Relaxed surfaces of KBa4Sr3Ir4Ta4O24 (P-43m)

Miller indices refer to the conventional cell with roughly a = 8.0 Å. A slab's termination, or an adsorbate's site, needn't be the most stable one. Unless it was free, the lattice is the bulk crystal's, which may come from another functional.

A (100) slab (8 Ba, 8 Ir, 2 K, 48 O, 6 Sr and 8 Ta atoms, net moment 5.5 μB), relaxed in r2SCAN with the first 40 atoms held:
80
Lattice="8.0357 0 0 0 8.0357 0 0 0 29.9172" pbc="T T F"
Sr 0 0 11.935
Ba 4.018 0 11.935
O 6.057 1.979 11.895
Ba 0 4.018 11.935
Ba 4.018 4.018 11.935
O 1.979 6.057 11.895
O 1.979 1.979 11.975
O 6.057 6.057 11.975
O 2.012 0.017 13.94
O 0.017 2.012 13.94
Ir 6.03 2.006 13.947
Ir 2.006 6.03 13.947
O 8.019 6.023 13.94
O 6.023 8.019 13.94
Ta 1.971 1.971 13.982
O 3.978 1.979 13.974
O 1.979 3.978 13.974
O 6.057 4.058 13.974
O 4.058 6.057 13.974
Ta 6.065 6.065 13.982
O 2.012 2.012 15.936
O 6.023 6.023 15.936
K 0 0 15.953
Sr 4.018 0 15.953
O 6.023 2.012 15.97
Sr 0 4.018 15.953
Ba 4.018 4.018 15.953
O 2.012 6.023 15.97
O 4.058 1.979 17.932
Ta 6.065 1.971 17.924
O 6.057 3.978 17.932
O 1.979 4.058 17.932
Ta 1.971 6.065 17.924
O 3.978 6.057 17.932
O 6.023 0.017 17.965
Ir 2.006 2.006 17.959
O 8.019 2.012 17.965
O 0.017 6.023 17.965
Ir 6.03 6.03 17.959
O 2.012 8.019 17.965
K 0 0 7.833
O 5.987 2.049 7.914
O 2.083 2.083 7.88
Ba 4.018 4.018 7.9
O 2.049 5.987 7.914
O 5.953 5.953 7.88
Sr 4.018 0 8.163
Sr 0 4.018 8.163
Ta 6.063 1.972 9.836
Ta 1.972 6.063 9.836
O 6.01 0.015 9.874
Ir 2.014 2.014 9.87
O 4.055 1.989 9.884
O 8.021 2.026 9.874
O 6.046 3.981 9.884
O 1.989 4.055 9.884
O 0.015 6.01 9.874
O 3.981 6.046 9.884
Ir 6.022 6.022 9.87
O 2.026 8.021 9.874
O 6.059 1.976 19.877
O 1.976 6.059 19.877
Ba 4.018 0 20.048
O 1.973 1.973 20.046
Ba 0 4.018 20.048
Ba 4.018 4.018 20.048
O 6.063 6.063 20.046
Sr 0 0 20.093
Ta 1.993 1.993 21.945
Ta 6.043 6.043 21.945
O 1.987 0.027 22.069
O 0.027 1.987 22.069
O 3.967 2.005 22.08
Ir 6.021 2.015 22.133
O 2.005 3.967 22.08
O 6.031 4.069 22.08
Ir 2.015 6.021 22.133
O 4.069 6.031 22.08
O 8.009 6.049 22.069
O 6.049 8.009 22.069

A (100) slab (8 Ba, 8 Ir, 2 K, 48 O, 6 Sr and 8 Ta atoms), relaxed in r2SCAN with the first 40 atoms held:
80
Lattice="8.0357 0 0 0 8.0357 0 0 0 29.906" pbc="T T F"
O 2.012 2.012 11.941
O 6.023 6.023 11.941
K 0 0 11.958
Sr 4.018 0 11.958
O 6.023 2.012 11.975
Sr 0 4.018 11.958
Ba 4.018 4.018 11.958
O 2.012 6.023 11.975
O 4.058 1.979 13.937
Ta 6.065 1.971 13.929
O 6.057 3.978 13.937
O 1.979 4.058 13.937
Ta 1.971 6.065 13.929
O 3.978 6.057 13.937
O 6.023 0.017 13.97
Ir 2.006 2.006 13.964
O 8.019 2.012 13.97
O 0.017 6.023 13.97
Ir 6.03 6.03 13.964
O 2.012 8.019 13.97
O 6.057 1.979 15.936
O 1.979 6.057 15.936
Sr 0 0 15.976
Ba 4.018 0 15.976
O 1.979 1.979 16.016
Ba 0 4.018 15.976
Ba 4.018 4.018 15.976
O 6.057 6.057 16.016
O 2.012 0.017 17.981
O 0.017 2.012 17.981
Ta 1.971 1.971 18.022
O 3.978 1.979 18.015
Ir 6.03 2.006 17.988
O 1.979 3.978 18.015
O 6.057 4.058 18.015
Ir 2.006 6.03 17.988
O 8.019 6.023 17.981
O 4.058 6.057 18.015
Ta 6.065 6.065 18.022
O 6.023 8.019 17.981
O 6.07 1.966 7.856
O 1.966 6.07 7.856
Ba 4.018 0 7.968
O 1.975 1.975 7.964
Ba 0 4.018 7.968
Ba 4.018 4.018 8.027
O 6.06 6.06 7.964
Sr 0 0 8.246
O 2.026 0.022 9.923
O 0.022 2.026 9.923
Ta 1.983 1.983 9.947
O 3.981 1.986 9.92
Ir 6.03 2.006 9.905
O 1.986 3.981 9.92
O 6.05 4.055 9.92
Ir 2.006 6.03 9.905
O 8.014 6.01 9.923
O 4.055 6.05 9.92
Ta 6.052 6.052 9.947
O 6.01 8.014 9.923
K 0 0 20.044
O 2.009 2.009 20.016
O 6.03 2.006 20.004
O 2.006 6.03 20.004
O 6.027 6.027 20.016
Sr 4.018 0 20.138
Sr 0 4.018 20.138
Ba 4.018 4.018 20.064
Ta 6.063 1.973 21.857
Ta 1.973 6.063 21.857
O 6 0.034 22
Ir 2.006 2.006 21.968
O 4.066 1.982 21.962
O 8.002 2.036 22
O 6.054 3.97 21.962
O 1.982 4.066 21.962
O 0.034 6 22
Ir 6.03 6.03 21.968
O 3.97 6.054 21.962
O 2.036 8.002 22

A (111) slab (12 Ba, 12 Ir, 3 K, 72 O, 9 Sr and 12 Ta atoms, net moment 4.4 μB), relaxed in r2SCAN with the first 44 atoms held:
120
Lattice="11.3642 0 0 5.6821 9.8417 0 0 0 29.7182" pbc="T T F"
Ir 5.682 3.281 12.533
Ir 11.364 3.276 12.539
Ir 8.519 8.204 12.539
Ir 14.209 8.204 12.539
K 0 0 13.698
O 2.846 0.014 13.707
Ba 5.682 0 13.698
O 8.518 0.014 13.707
O 4.212 2.432 13.686
O 7.152 2.432 13.686
O 1.435 2.458 13.707
O 9.929 2.458 13.707
Ba 2.841 4.921 13.698
Ba 8.523 4.921 13.698
O 5.682 4.978 13.686
O 4.271 7.37 13.707
O 7.093 7.37 13.707
O 11.364 4.929 13.755
O 9.951 7.377 13.755
O 12.777 7.377 13.755
Ta 2.788 1.609 14.836
Ta 8.577 1.609 14.836
Ta 5.682 6.623 14.836
Ta 11.364 6.561 14.923
O 1.435 0.829 16.011
O 4.212 0.8 15.994
O 7.152 0.8 15.994
O 9.929 0.829 16.011
O 2.799 3.248 15.994
O 8.565 3.248 15.994
Ba 5.682 3.281 16.017
Sr 11.364 3.281 16.017
O 9.953 5.746 16.003
O 12.775 5.746 16.003
O 4.269 5.794 15.994
O 7.095 5.794 15.994
O 5.682 8.185 16.011
Sr 8.523 8.201 16.017
O 11.364 8.19 16.003
Sr 14.205 8.201 16.017
Ir 0 0 17.172
Ir 8.527 4.923 17.179
Ir 14.201 4.923 17.179
Ir 11.364 9.837 17.179
K 5.224 3.016 8.342
O 6.903 0.755 8.683
Ir 8.487 1.672 8.703
O 8.611 3.487 8.698
O 4.105 5.6 8.683
O 7.325 5.714 8.698
Ir 5.691 6.514 8.703
O 10.061 0.745 8.766
Ba 11.553 3.4 8.819
O 5.675 8.341 8.766
Ba 8.721 8.305 8.819
Ba 13.94 8.048 8.941
O 1.36 0.785 9.178
O 4.213 0.77 9.203
O 2.774 3.264 9.203
O 9.913 5.723 9.222
O 12.867 5.698 9.182
O 11.368 8.294 9.182
Ta 5.596 0.048 10.179
Ta 2.84 4.822 10.179
Ta 8.562 4.943 10.207
Ta 0.068 0.039 10.253
Sr 2.873 1.659 11.16
O 11.28 1.637 11.327
O 9.866 4.013 11.342
O 7.096 4.097 11.33
O 8.408 6.538 11.342
Ba 11.393 6.578 11.285
O 14.316 6.583 11.348
O 7.058 8.95 11.327
O 15.586 8.999 11.27
O 12.859 9.106 11.348
O 5.752 1.655 11.39
O 12.829 4.09 11.415
O 4.309 4.154 11.39
O 9.956 9.065 11.415
Sr 8.523 1.6 11.634
Sr 5.648 6.581 11.634
K 11.364 6.561 18.125
Ba 2.858 1.65 18.163
O 11.488 1.742 18.268
O 7.099 4.099 18.341
O 14.18 6.553 18.339
O 12.765 9.004 18.339
O 15.598 9.006 18.314
O 7.253 9.078 18.268
O 5.653 1.624 18.401
Ba 8.556 1.63 18.403
O 4.233 4.084 18.401
O 9.957 4.079 18.354
Ba 5.689 6.595 18.403
O 8.511 6.584 18.354
O 12.831 4.147 18.514
O 10.007 9.039 18.514
Ta 11.282 3.272 19.525
Ta 8.474 8.134 19.525
Ta 14.255 8.23 19.483
Ta 5.783 3.339 19.561
Sr 6.008 0.209 20.528
O 10.1 2.252 20.495
Sr 3.184 5.098 20.528
O 7 7.621 20.495
O 7.094 2.493 20.573
O 5.706 4.897 20.573
O 15.509 7.362 20.57
O 14.13 9.75 20.57
Sr 8.341 4.816 20.683
O 10.846 4.745 20.911
O 9.532 7.021 20.911
O 4.445 2.566 21.027
O 12.697 2.671 21.017
O 12.906 7.451 20.984
O 8.662 9.66 21.017
Ir 2.862 1.652 21.135
Ir 11.353 6.555 21.087
Ba 16.755 9.674 21.098

A (211) slab (16 Ba, 16 Ir, 4 K, 96 O, 12 Sr and 16 Ta atoms, net moment 9.4 μB), relaxed in r2SCAN with the first 48 atoms held:
160
Lattice="11.3642 0 0 0 13.9182 0 0 0 28.9304" pbc="T T F"
O 1.47 2.297 12.803
O 4.247 2.314 12.832
O 7.117 2.314 12.832
O 9.894 2.297 12.803
O 1.411 9.289 12.812
O 4.269 9.336 12.819
O 7.095 9.336 12.819
O 9.953 9.289 12.812
Ta 2.894 1.138 13.613
Ta 8.47 1.138 13.613
Ba 2.841 4.639 13.644
Ba 8.523 4.639 13.644
Ir 2.837 8.121 13.646
Ir 8.527 8.121 13.646
O 0 11.593 13.627
Sr 2.841 11.599 13.644
O 5.682 11.585 13.633
Sr 8.523 11.599 13.644
O 5.682 4.628 13.701
O 0 4.697 13.652
O 1.47 13.907 14.435
O 9.894 13.907 14.435
O 4.247 0.01 14.461
O 7.117 0.01 14.461
O 1.411 6.945 14.469
O 4.269 6.936 14.517
O 7.095 6.936 14.517
O 9.953 6.945 14.469
Ba 0 2.32 15.284
O 2.883 2.297 15.251
Sr 5.682 2.32 15.284
O 8.481 2.297 15.251
Ta 5.682 5.777 15.346
Ta 0 5.865 15.284
K 0 9.279 15.284
O 2.846 9.289 15.298
Ba 5.682 9.279 15.284
O 8.518 9.289 15.298
Ir 0 12.753 15.284
Ir 5.682 12.76 15.279
O 4.271 4.649 16.093
O 7.093 4.649 16.093
O 1.413 4.697 16.1
O 9.951 4.697 16.1
O 1.435 11.593 16.112
O 4.212 11.575 16.084
O 7.152 11.575 16.084
O 9.929 11.593 16.112
O 0.002 1.853 7.333
O 5.794 9.032 7.29
O 6.531 1.929 7.663
K 0.008 4.445 8.049
Ba 5.447 4.282 8.133
Ir 5.729 7.672 8.395
O 3.943 2.009 8.47
Ba 11.313 11.514 8.703
O 2.774 4.511 8.843
Sr 5.917 11.429 8.756
Ta 0.047 1.078 8.924
Ta 5.481 1.1 8.911
O 8.579 4.248 8.933
O 2.757 11.352 8.859
O 8.506 11.422 8.864
O 9.753 6.868 9.078
O 1.615 6.979 9.107
O 4.504 13.336 9.277
O 1.481 13.84 9.325
O 9.929 -0.001 9.359
O 7.022 6.668 9.437
Ir 11.341 7.725 9.394
O 4.355 6.796 9.485
O 7.132 13.85 9.541
Ta 8.515 5.539 10.231
O 11.326 9.397 10.213
Sr 8.313 2.158 10.295
O 0.069 2.396 10.251
Ta 2.856 5.67 10.258
Ba 3.016 9.224 10.299
Ba 8.365 9.19 10.336
Ir 2.873 12.628 10.258
Ir 8.505 12.712 10.313
O 5.779 2.227 10.421
O 5.668 9.531 10.382
Sr 2.829 2.445 10.509
O 4.219 4.606 11.18
O 7.173 4.587 11.239
O 1.41 4.768 11.209
O 10.003 4.799 11.225
O 1.333 11.598 11.206
O 9.959 11.552 11.224
O 4.142 11.578 11.324
O 7.121 11.611 11.251
O 2.84 0.065 11.929
O 2.802 7 11.898
O 8.559 6.986 11.871
O 8.564 0.02 11.986
Ir 0.005 3.523 11.981
Ir 5.691 3.461 12.026
Ba 5.705 6.915 11.973
Ta 5.68 10.493 12.039
K 5.674 13.861 12.035
Ta 0.001 10.439 12.128
Ba 0.005 13.911 12.094
Sr 11.336 6.854 12.236
Sr 8.529 7.063 16.725
Ba 2.844 0.078 16.837
O 11.306 0.02 16.937
Ir 2.856 3.487 16.95
Ir 8.52 3.482 16.901
Sr 2.838 7.04 16.914
Ta 2.794 10.443 16.875
Ta 8.572 10.41 16.899
Ba 8.502 13.916 16.937
O 5.583 0.035 17.02
O 0.004 6.916 16.955
O 5.671 6.937 16.967
O 7.04 2.253 17.481
O 9.877 9.145 17.672
O 7.126 9.213 17.683
O 1.421 9.325 17.7
O 9.958 2.333 17.838
O 4.202 9.311 17.75
O 1.445 2.279 17.896
O 4.231 2.346 18.022
O 2.816 4.885 18.386
Sr 11.335 11.627 18.425
O 8.537 4.744 18.531
O 8.615 11.384 18.534
Ba 5.767 11.668 18.545
Ba 0.073 4.671 18.626
K 5.68 4.713 18.619
Ir 0.032 8.214 18.61
O 2.68 11.569 18.621
Ta 11.344 1.168 18.686
Ta 5.82 1.427 18.717
Ir 5.658 8.213 18.671
O 7.152 0.005 19.302
O 1.564 7.225 19.347
O 1.233 13.632 19.301
O 9.822 0.065 19.388
O 4.205 7.185 19.541
O 9.991 7.054 19.602
O 7.078 7.108 19.656
Ir 3.115 13.246 19.758
Ta 8.519 5.955 19.938
O 6.377 2.545 20.028
O 11.334 9.578 19.974
Ta 2.942 5.699 20.072
O 5.709 9.513 20.069
O 4.502 0.416 20.161
O 0.03 2.239 20.212
Ba 2.805 9.414 20.198
Sr 2.654 2.568 20.386
Ba 8.581 9.603 20.358
Sr 8.761 2.501 20.508
Ir 8.47 13.2 20.55
O 4.126 4.535 20.798
O 1.478 4.835 20.803
O 8.671 4.847 21.358
O 8.438 12.09 21.903

A (210) slab (12 Ba, 12 Ir, 3 K, 72 O, 9 Sr and 12 Ta atoms, net moment 10.6 μB), relaxed in r2SCAN with the first 40 atoms held:
120
Lattice="8.0357 0 0 0 17.9683 0 0 0 25.7764" pbc="T T F"
K 0 3.594 11.538
Sr 4.018 3.594 11.538
O 1.979 8.037 11.53
O 6.057 8.108 11.494
Sr 0 12.578 11.538
Ba 4.018 12.578 11.538
O 1.979 17.119 11.547
O 6.057 17.047 11.583
O 2.012 1.786 12.423
Ta 1.971 6.238 12.42
O 3.978 6.249 12.423
O 0.017 6.294 12.438
Ir 6.03 6.285 12.435
O 6.057 10.79 12.388
Ir 2.006 15.272 12.441
O 8.019 15.275 12.432
O 6.023 1.801 12.454
O 1.979 10.826 12.459
O 4.058 15.26 12.477
Ta 6.065 15.256 12.487
Sr 0 0 13.335
Ba 4.018 0 13.335
O 2.012 4.509 13.331
O 6.023 4.478 13.346
Ba 0 8.984 13.335
Ba 4.018 8.984 13.335
O 2.012 13.459 13.34
O 6.023 13.49 13.324
Ir 2.006 2.697 14.23
O 4.058 2.709 14.193
Ta 6.065 2.712 14.183
O 8.019 2.694 14.238
O 1.979 7.143 14.211
O 0.017 11.675 14.232
O 3.978 11.72 14.247
Ir 6.03 11.683 14.235
O 2.012 16.182 14.247
O 6.023 16.167 14.217
O 6.057 7.179 14.283
Ta 1.971 11.73 14.25
O 1.915 5.911 7.749
O 5.97 14.849 7.714
K 7.993 10.589 7.923
Ba 3.993 1.653 8.024
O 2.017 15.103 8.023
O 6.25 6.211 8.168
Sr 8.009 1.698 8.332
Sr 3.971 10.652 8.294
Ir 2.004 4.281 8.513
Ir 5.987 13.226 8.502
O 7.983 4.136 8.647
O 4.128 4.311 8.581
O 3.899 13.141 8.607
O 0.017 13.237 8.68
O 6.056 0.023 8.75
O 1.936 0.157 8.835
O 2.057 8.939 8.837
O 5.869 9.107 8.816
Ta 1.938 13.508 8.897
Ta 6.072 4.576 8.95
Sr 0.294 7.147 9.436
Ba 7.876 16.111 9.442
O 5.967 2.604 9.547
Ba 3.943 7.132 9.481
Ba 4.172 16.082 9.465
O 1.995 11.588 9.623
O 2.088 2.667 9.703
O 5.985 11.639 9.708
O 0.02 0.891 10.646
O 3.985 0.88 10.584
Ir 6.025 0.864 10.598
Ir 1.992 9.835 10.599
Ta 6.074 9.807 10.559
O 8.012 9.843 10.553
O 1.946 14.227 10.637
Ta 1.994 0.858 10.651
O 5.949 5.205 10.694
O 2.034 5.491 10.685
O 4.031 9.877 10.654
O 6.051 14.433 10.763
K 8.03 14.474 14.926
Sr 7.888 5.552 15.022
O 1.958 0.83 15.06
O 6.063 0.896 15.089
Ba 4.094 5.463 15.103
O 6.045 9.859 15.092
O 1.992 9.973 15.148
Sr 3.896 14.49 15.078
O 8.029 8.134 15.924
O 3.995 17.031 15.931
O 4.02 8.144 16.008
Ir 1.99 8.171 16.031
Ir 6.012 17.054 16.029
O 8.022 17.066 15.951
O 6.052 3.549 16.061
O 1.945 3.601 16.093
O 6.098 12.46 16.132
O 2.112 12.659 16.073
Ta 1.96 17.044 16.12
Ta 6.011 8.106 16.208
O 6.083 6.308 16.849
O 2.084 15.199 16.822
O 1.922 6.342 16.893
Sr 8.025 10.529 16.939
O 5.932 15.237 16.877
Ba 4.042 1.631 17.023
Ba 7.964 1.642 17.05
Ba 3.971 10.736 17.284
Ir 1.221 13.612 17.531
O 5.999 0.021 17.642
O 1.995 0.144 17.642
Ta 1.942 4.678 17.593
O 1.931 9.165 17.644
Ta 6.271 13.548 17.622
O 6.095 9.198 17.695
Ir 5.982 4.387 17.876
O 3.794 4.343 18.028
O 0.119 4.319 18.064
O 7.85 12.801 18.542
O 4.861 12.977 18.55

A (100) slab (16 Ba, 16 Ir, 4 K, 96 O, 12 Sr and 16 Ta atoms, net moment 11.2 μB), relaxed in r2SCAN:
160
Lattice="8.0357 0 0 0 16.0714 0 0 0 31.9054" pbc="T T F"
O 1.915 10.355 7.943
Ba 3.99 11.979 7.89
O 2.137 13.99 7.857
O 5.918 14.017 7.928
K 0 15.913 7.898
O 6.14 10.31 8.028
Sr 0.105 12.017 8.174
Sr 3.987 15.809 8.219
O 2.013 0.109 9.683
O 3.928 1.972 9.675
Ir 6.017 2.089 9.738
Ta 2.013 9.913 9.744
O 5.999 0 9.809
O 0.044 2.018 9.803
O 6.034 4.115 9.804
Ir 2.028 5.998 9.783
O 4.078 6.034 9.842
O 8.025 6.035 9.84
O 1.996 8.004 9.837
O 8.022 14.068 9.825
O 2.022 3.984 9.851
O 6.078 8.013 9.892
Ir 6.055 10.014 9.854
O 4.005 10.071 9.861
Ir 2.011 14.089 9.868
Ta 6.08 14.082 9.853
Ta 1.969 2.069 10.016
Ta 6.061 6.05 9.99
O 0.026 10.054 9.986
O 1.998 12.05 10.002
O 6.061 12.072 9.978
O 4.06 14.076 9.95
Sr 0.097 8.064 11.833
O 2.004 1.955 11.886
Ba 4.042 4.041 11.905
Ba 8.019 4.04 11.912
O 6.079 6.056 11.878
Ba 3.971 8.027 11.873
O 2.006 9.943 11.868
O 6.028 9.948 11.919
Ba 0.046 12.032 11.937
Ba 3.978 12.03 11.911
O 6.113 14.158 11.879
O 6.054 1.951 12.017
O 1.941 6.059 12.042
O 1.921 14.183 11.976
Ba 4.063 16.067 11.96
Sr 7.952 16.057 11.979
O 8.024 2.009 13.937
Ir 2.005 10.036 13.917
O 8.015 10.028 13.889
O 6.057 11.996 13.913
O 1.979 12.098 13.931
O 3.978 14.087 13.925
Ir 6.03 14.057 13.929
O 6.018 0.013 13.976
Ir 2.011 2.008 13.978
O 4.062 1.981 14.005
Ta 6.068 1.981 13.996
O 6.059 3.983 13.967
O 1.979 4.05 13.974
O 0.011 6.003 13.999
O 3.979 6.047 13.959
Ir 6.026 6.031 13.966
Ta 1.966 6.058 13.992
O 2.025 8.019 13.975
O 6.002 8.047 13.951
O 4.055 10.012 13.961
Ta 6.061 9.991 13.955
O 0.015 14.059 13.971
Ta 1.971 14.112 13.965
O 2.028 16.059 13.983
K 0 8.037 15.938
Sr 3.996 8.026 15.933
O 1.986 10.081 15.944
O 6.043 10.074 15.92
Ba 4.02 12.051 15.933
Sr 8.03 12.06 15.941
O 2.043 14.042 15.94
O 5.99 14.03 15.941
K 0 0.001 15.968
O 1.993 2.038 15.985
O 6.049 2.045 15.961
Sr 0.006 4.024 15.965
Ba 4.016 4.015 15.972
O 2.045 5.994 15.964
O 5.993 6.006 15.965
Sr 4.039 16.061 15.972
O 3.98 1.976 17.945
O 8.02 6.024 17.934
Ta 6.064 6.077 17.94
O 2.018 8.049 17.93
O 6.007 8.024 17.923
Ta 1.968 10.017 17.909
O 3.974 10.017 17.901
Ir 6.025 10.043 17.927
O 1.976 12.019 17.938
O 6.056 12.086 17.931
O 8.025 14.038 17.907
Ir 2.009 14.066 17.94
O 4.057 14.082 17.947
Ta 6.07 14.094 17.913
O 6.01 16.054 17.93
O 2.034 0.011 17.954
O 0.021 1.992 18.016
Ta 1.975 1.955 17.951
Ir 6.03 2.001 17.988
O 1.979 3.961 17.992
O 6.057 4.062 17.974
Ir 2.005 6.021 17.977
O 4.058 6.051 17.98
O 0.012 10.045 17.968
O 6.115 6.148 19.929
Sr 0.083 8.021 19.926
Ba 3.973 8.032 19.945
O 1.982 9.987 19.888
O 6.094 14.095 19.863
O 2.008 1.912 19.986
O 6.029 1.907 20.038
Ba 4.057 3.994 19.994
Ba 7.99 3.996 19.969
O 1.922 6.122 20.027
O 6.032 9.991 20.019
Ba 0.016 12.076 19.993
Ba 3.993 12.077 20
O 1.957 14.091 20.028
Ba 4.064 16.063 20.033
Sr 7.939 0.028 20.073
O 8.01 2.018 21.919
O 1.974 4.036 21.928
O 6.038 4.015 21.904
Ta 6.067 10.105 21.89
Ta 1.974 14.086 21.916
O 4.031 2.036 22.044
O 3.975 6.041 21.955
Ir 6.024 6.053 22.038
O 1.957 16.049 22.014
Ir 1.981 1.978 22.052
O 0.014 6.033 22.08
Ta 1.956 6.047 22.053
O 2.037 8.036 22.096
O 7.991 10.053 22.103
O 6.013 12.02 22.054
O 2.002 12.15 22.101
Ir 6.008 14.034 22.122
O 0.01 14.07 22.065
O 3.958 14.07 22.063
O 6.04 16.04 22.069
Ta 6.023 1.878 22.161
O 6.023 8.144 22.222
O 4.108 10.008 22.23
Ir 2.019 10.125 22.168
Sr 7.931 3.981 23.732
Sr 4.049 7.773 23.687
O 1.896 2.275 23.877
O 6.121 2.32 23.962
Ba 4.045 3.943 24.015
O 2.118 5.982 23.978
O 5.898 5.955 24.048
K 0 7.877 24.007
